Relaxed structures: Fm-3m SrO(100) on P-421m AgYTe2(001)

4 cells of SrO(100) on 1 of AgYTe2(001), with [01-1] along [100]; the film is strained by −2.2% and −2.2% in the plane and +1.4% along its normal. The learned potential PET-MAD placed the film on the substrate, for up to three pairs of terminations. DFT then relaxed up to 6 Å on each side of the interface, with the rest of the substrate held and the rest of the film rigid, and the same atoms of each slab alone.

The interface (10 Ag, 28 O, 28 Sr, 20 Te and 10 Y atoms), relaxed in r2SCAN+rVV10:
96
Lattice="7.1244 0 0 0 7.1244 0 0 0 53.76" pbc="T T F"
Te 2.019 1.553 6.964
Te 5.11 5.587 6.963
Y 7.122 3.567 7.822
Ag 0.001 0.004 8.324
Ag 3.559 3.57 8.317
Y 3.564 0.001 9.128
Te 5.609 2.054 9.792
Te 1.514 5.077 9.793
Te 2.12 1.442 11.659
Te 5.004 5.682 11.659
Y 0 3.562 12.046
Ag 0 0 12.983
Ag 3.562 3.562 12.983
Y 3.562 0 13.921
Te 5.682 2.12 14.307
Te 1.442 5.004 14.307
Te 2.12 1.442 16.293
Te 5.004 5.682 16.293
Y 0 3.562 16.68
Ag 0 0 17.617
Ag 3.562 3.562 17.617
Y 3.562 0 18.555
Te 5.682 2.12 18.941
Te 1.442 5.004 18.941
Te 2.12 1.442 20.927
Te 5.004 5.682 20.927
Y 0 3.562 21.314
Ag 0 0 22.251
Ag 3.562 3.562 22.251
Y 3.562 0 23.188
Te 5.669 2.114 23.545
Te 1.447 5.016 23.547
Te 2.072 1.482 25.52
Te 4.929 5.751 25.679
Y 7.059 3.622 25.856
Ag 3.703 3.46 26.807
Ag 0.094 6.975 26.811
Y 3.329 0.222 28.009
Te 5.795 2.014 28.065
Te 1.54 4.879 28.066
O 3.099 0.446 30.096
Sr 1.156 2.381 30.747
Sr 4.837 2.27 31.139
Sr 4.914 5.746 31.105
Sr 1.266 5.826 31.14
O 6.658 0.476 31.314
O 3.061 4.003 31.315
O 6.612 4.052 31.332
Sr 6.639 0.494 33.735
O 4.814 2.225 33.742
Sr 3.042 4.021 33.735
O 1.311 5.847 33.742
O 4.807 5.853 33.667
O 1.302 2.233 33.812
Sr 6.64 4.021 33.765
Sr 3.047 0.489 33.894
O 3.059 0.477 36.373
O 6.621 0.477 36.373
Sr 1.278 2.258 36.373
Sr 4.84 2.258 36.373
O 3.059 4.039 36.373
O 6.621 4.039 36.373
Sr 1.278 5.82 36.373
Sr 4.84 5.82 36.373
Sr 3.059 0.477 38.983
Sr 6.621 0.477 38.983
O 1.278 2.258 38.983
O 4.84 2.258 38.983
Sr 3.059 4.039 38.983
Sr 6.621 4.039 38.983
O 1.278 5.82 38.983
O 4.84 5.82 38.983
O 3.059 0.477 41.592
O 6.621 0.477 41.592
Sr 1.278 2.258 41.592
Sr 4.84 2.258 41.592
O 3.059 4.039 41.592
O 6.621 4.039 41.592
Sr 1.278 5.82 41.592
Sr 4.84 5.82 41.592
Sr 3.059 0.478 44.202
Sr 6.621 0.478 44.202
O 1.278 2.26 44.196
O 4.84 2.26 44.196
Sr 3.059 4.04 44.202
Sr 6.621 4.04 44.202
O 1.278 5.822 44.196
O 4.84 5.822 44.196
O 3.059 0.474 46.707
O 6.621 0.474 46.707
O 3.059 4.036 46.707
O 6.621 4.036 46.707
Sr 1.278 2.258 46.791
Sr 4.841 2.258 46.791
Sr 1.278 5.82 46.791
Sr 4.841 5.82 46.791

The strained slab of Fm-3m SrO(100) alone (28 O and 28 Sr atoms), relaxed in r2SCAN+rVV10:
56
Lattice="7.1244 0 0 0 7.1244 0 0 0 28.8" pbc="T T F"
Sr 1.281 2.253 6.613
Sr 4.843 2.253 6.613
Sr 1.281 5.815 6.613
Sr 4.843 5.815 6.613
O 3.062 0.471 6.678
O 6.624 0.471 6.678
O 3.062 4.034 6.678
O 6.624 4.034 6.678
Sr 3.062 0.472 9.192
Sr 6.624 0.472 9.192
O 1.281 2.254 9.165
O 4.843 2.254 9.165
Sr 3.062 4.035 9.192
Sr 6.624 4.035 9.192
O 1.281 5.816 9.165
O 4.843 5.816 9.165
O 3.063 0.473 11.79
O 6.625 0.473 11.79
Sr 1.281 2.254 11.79
Sr 4.844 2.254 11.79
O 3.063 4.035 11.79
O 6.625 4.035 11.79
Sr 1.281 5.816 11.79
Sr 4.844 5.816 11.79
Sr 3.063 0.473 14.4
Sr 6.625 0.473 14.4
O 1.281 2.254 14.4
O 4.844 2.254 14.4
Sr 3.063 4.035 14.4
Sr 6.625 4.035 14.4
O 1.281 5.816 14.4
O 4.844 5.816 14.4
O 3.063 0.473 17.01
O 6.625 0.473 17.01
Sr 1.281 2.254 17.01
Sr 4.844 2.254 17.01
O 3.063 4.035 17.01
O 6.625 4.035 17.01
Sr 1.281 5.816 17.01
Sr 4.844 5.816 17.01
Sr 3.063 0.474 19.619
Sr 6.625 0.474 19.619
O 1.281 2.256 19.613
O 4.843 2.256 19.613
Sr 3.063 4.036 19.619
Sr 6.625 4.036 19.619
O 1.281 5.818 19.613
O 4.843 5.818 19.613
O 3.062 0.47 22.124
O 6.624 0.47 22.124
O 3.062 4.032 22.124
O 6.624 4.032 22.124
Sr 1.282 2.253 22.208
Sr 4.844 2.253 22.208
Sr 1.282 5.816 22.208
Sr 4.844 5.816 22.208
